Relaxed structures: Pnma Ca2GeO4(010) on Pm-3m LaAlO3(110)

1 cell of Ca2GeO4(010) on 3 of LaAlO3(110), with [001] along [1-10]; the film is strained by +1.9% and −0.3% in the plane and −0.7% along its normal. The learned potential PET-MAD placed the film on the substrate, for up to three pairs of terminations. DFT then relaxed up to 6 Å on each side of the interface, with the rest of the substrate held and the rest of the film rigid, and the same atoms of each slab alone.

The interface (21 Al, 24 Ca, 12 Ge, 21 La and 111 O atoms), relaxed in r2SCAN+rVV10:
189
Lattice="0 5.3384 0 -11.3245 0 0 0 0 51.2" pbc="T T F"
O -9.436 4.324 6.507
O -5.662 4.324 6.507
O -1.887 4.324 6.507
O -7.549 2.528 7.408
O -3.774 2.528 7.408
O 0.001 2.528 7.408
La -7.549 5.275 7.472
La -3.774 5.275 7.472
La 0.001 5.275 7.472
Al -9.435 2.824 7.581
Al -5.661 2.824 7.581
Al -1.886 2.824 7.581
O -9.435 1.278 8.716
O -5.661 1.278 8.716
O -1.886 1.278 8.716
O -9.437 3.895 9.033
O -5.662 3.895 9.033
O -1.887 3.895 9.033
Al -9.436 0.003 10.191
O -7.549 0.019 10.191
Al -5.661 0.003 10.191
O -3.774 0.019 10.191
Al -1.886 0.003 10.191
O 0 0.019 10.191
La -7.551 2.647 10.217
La -3.777 2.647 10.217
La -0.002 2.647 10.217
O -9.436 1.38 11.485
O -5.662 1.38 11.485
O -1.887 1.38 11.485
O -9.435 4.064 11.599
O -5.66 4.064 11.599
O -1.885 4.064 11.599
La -7.55 0 12.867
La -3.775 0 12.867
La 0 0 12.867
Al -9.437 2.669 12.867
O -7.55 2.669 12.867
Al -5.662 2.669 12.867
O -3.775 2.669 12.867
Al -1.887 2.669 12.867
O 0 2.669 12.867
O -9.437 1.335 14.202
O -5.662 1.335 14.202
O -1.887 1.335 14.202
O -9.437 4.004 14.202
O -5.662 4.004 14.202
O -1.887 4.004 14.202
Al -9.437 0 15.536
O -7.55 0 15.536
Al -5.662 0 15.536
O -3.775 0 15.536
Al -1.887 0 15.536
O 0 0 15.536
La -7.55 2.669 15.536
La -3.775 2.669 15.536
La 0 2.669 15.536
O -9.437 1.335 16.871
O -5.662 1.335 16.871
O -1.887 1.335 16.871
O -9.437 4.004 16.871
O -5.662 4.004 16.871
O -1.887 4.004 16.871
La -7.55 0 18.206
La -3.775 0 18.206
La 0 0 18.206
Al -9.437 2.669 18.206
O -7.55 2.669 18.206
Al -5.662 2.669 18.206
O -3.775 2.669 18.206
Al -1.887 2.669 18.206
O 0 2.669 18.206
O -1.854 4.03 19.519
O -9.433 4.066 19.474
O -5.705 4.086 19.46
O -9.439 1.373 19.56
O -1.904 1.37 19.61
O -5.636 1.417 19.659
Al -9.428 0.009 20.842
La -7.537 2.672 20.82
La -0.028 2.656 20.83
O -3.773 5.262 20.837
O -7.53 0.065 20.893
O -0.019 0.068 20.873
Al -5.62 5.319 20.904
Al -1.937 5.318 20.924
La -3.746 2.655 20.959
O -9.473 3.893 22.023
O -5.72 3.881 22.043
O -1.758 3.886 22.159
O -9.432 1.254 22.263
O -2.045 1.242 22.422
O -5.505 1.194 22.534
O -7.528 2.566 23.435
Al -9.377 2.694 23.416
La -11.32 5.31 23.397
Al -5.675 2.82 23.497
La -7.589 5.297 23.511
O -11.293 2.375 23.622
Al -1.932 2.731 23.646
O -3.807 2.936 23.596
La -3.85 5.316 24.036
O -9.554 4.089 24.549
O -5.945 4.145 24.761
O -1.524 4.213 24.804
O -8.739 1.215 25.267
O -2.264 1.686 25.288
Ca -11.133 2.963 25.78
O -5.085 1.521 25.879
Ca -7.255 2.761 26.346
Ge -3.583 2.353 26.366
O -3.632 4.071 26.572
Ge -9.296 0.251 26.654
O -10.941 0.921 26.798
Ca -1.699 5.316 26.892
O -9.255 3.891 27.051
O -8.347 1.063 27.934
O -3.143 1.487 27.869
Ca -4.997 5.307 27.892
O -6.588 3.653 28.431
Ca -10.078 2.437 28.491
O -0.795 3.904 28.473
O -5.771 1.155 29.826
Ca -2.307 2.495 29.846
Ge -5.796 2.909 29.832
O -4.224 3.739 29.806
O -0.164 1.185 29.875
Ge -0.135 4.776 29.889
Ca -7.843 5.201 29.892
O -9.826 4.088 30.022
O -0.951 4.009 31.248
O -6.602 3.648 31.257
Ca -10.42 2.498 31.534
Ca -4.753 5.166 31.532
O -8.562 0.99 31.817
O -2.906 1.35 31.811
Ge -9.326 0.196 33.213
O -10.94 0.952 33.216
O -5.277 1.35 33.212
Ge -3.664 2.126 33.214
Ca -7.251 2.525 33.215
O -9.383 3.785 33.215
O -3.682 3.877 33.215
Ca -1.593 5.132 33.217
O -8.56 0.989 34.608
O -2.909 1.35 34.617
Ca -10.416 2.497 34.896
Ca -4.757 5.167 34.894
O -6.606 3.649 35.175
O -0.951 4.007 35.182
O -5.828 1.121 36.576
O -0.127 1.211 36.576
Ca -2.262 2.47 36.577
Ge -5.849 2.872 36.577
O -4.235 3.649 36.577
O -9.898 4.043 36.578
Ge -0.187 4.799 36.578
Ca -7.921 5.204 36.577
O -6.602 3.648 37.983
O -0.951 4.009 37.974
Ca -10.42 2.498 38.26
Ca -4.753 5.166 38.257
O -8.562 0.99 38.543
O -2.906 1.35 38.536
O -5.327 1.357 39.898
Ge -3.708 2.115 39.906
Ca -7.295 2.517 39.901
O -3.736 3.861 39.927
Ca -1.536 5.173 39.931
Ge -9.316 0.216 39.97
O -10.891 1.031 39.991
O -9.331 3.803 39.96
O -2.982 1.256 41.27
O -8.461 0.927 41.361
Ca -4.875 5.128 41.518
Ca -10.284 2.592 41.825
O -0.822 4.039 41.779
O -6.728 3.519 41.973
Ca -2.124 2.593 42.897
O -4.19 3.468 43.023
O -0.291 1.347 43.11
Ge -5.806 2.776 43.306
Ca -7.935 5.028 43.287
Ge -0.389 4.968 43.282
O -5.683 1.018 43.416
O -10.075 4.314 43.5
O -1.864 4.614 44.256
O -6.26 3.727 44.703
Ca -4.188 4.905 44.657

The strained slab of Pnma Ca2GeO4(010) alone (24 Ca, 12 Ge and 48 O atoms), relaxed in r2SCAN+rVV10:
84
Lattice="0 5.3384 0 -11.3245 0 0 0 0 33.6" pbc="T T F"
O -8.912 1.066 6.998
Ca -10.982 2.245 7.036
O -1.985 1.953 7.442
O -5.097 1.651 8.187
O -9.49 3.698 8.277
Ge -9.366 0.118 8.398
Ge -3.459 2.307 8.417
Ca -7.234 2.368 8.408
O -3.56 4.026 8.588
O -10.981 0.814 8.671
Ca -1.727 5.272 8.794
O -8.439 0.857 9.728
O -3.029 1.378 9.92
Ca -4.893 5.271 9.869
Ca -10.296 2.475 10.174
O -6.713 3.603 10.337
O -0.857 3.939 10.416
O -5.831 1.143 11.736
Ge -5.847 2.896 11.726
O -4.275 3.717 11.698
O -0.1 1.203 11.766
Ca -2.31 2.517 11.766
O -9.839 4.036 11.798
Ge -0.134 4.793 11.787
Ca -7.875 5.199 11.805
O -0.948 4.023 13.149
O -6.599 3.663 13.158
Ca -10.416 2.513 13.435
Ca -4.75 5.181 13.433
O -8.559 1.004 13.718
O -2.903 1.364 13.712
Ge -9.322 0.211 15.114
O -10.937 0.967 15.117
O -5.274 1.364 15.113
Ge -3.661 2.14 15.114
Ca -7.247 2.54 15.116
O -9.379 3.8 15.116
O -3.679 3.891 15.116
Ca -1.59 5.147 15.118
O -8.556 1.003 16.509
O -2.906 1.364 16.518
Ca -10.412 2.512 16.797
Ca -4.754 5.182 16.795
O -6.603 3.663 17.075
O -0.947 4.022 17.083
O -5.825 1.136 18.476
O -0.124 1.226 18.477
Ca -2.259 2.485 18.477
Ge -5.846 2.887 18.478
O -4.232 3.663 18.477
O -9.894 4.057 18.479
Ge -0.184 4.814 18.479
Ca -7.918 5.218 18.477
O -6.599 3.663 19.883
O -0.948 4.023 19.874
Ca -10.416 2.513 20.161
Ca -4.75 5.181 20.158
O -8.559 1.004 20.444
O -2.903 1.364 20.437
O -5.323 1.372 21.799
Ge -3.705 2.13 21.806
Ca -7.291 2.531 21.802
O -3.733 3.876 21.828
Ca -1.533 5.188 21.831
Ge -9.313 0.231 21.87
O -10.888 1.046 21.892
O -9.328 3.818 21.861
O -2.979 1.27 23.17
O -8.457 0.942 23.262
Ca -4.871 5.143 23.419
Ca -10.281 2.607 23.726
O -0.819 4.054 23.68
O -6.725 3.534 23.874
Ca -2.121 2.608 24.797
O -4.186 3.483 24.924
O -0.288 1.361 25.011
Ge -5.803 2.791 25.207
Ca -7.932 5.043 25.188
Ge -0.386 4.982 25.183
O -5.68 1.033 25.316
O -10.071 4.329 25.4
O -1.861 4.628 26.157
O -6.257 3.742 26.603
Ca -4.185 4.919 26.557
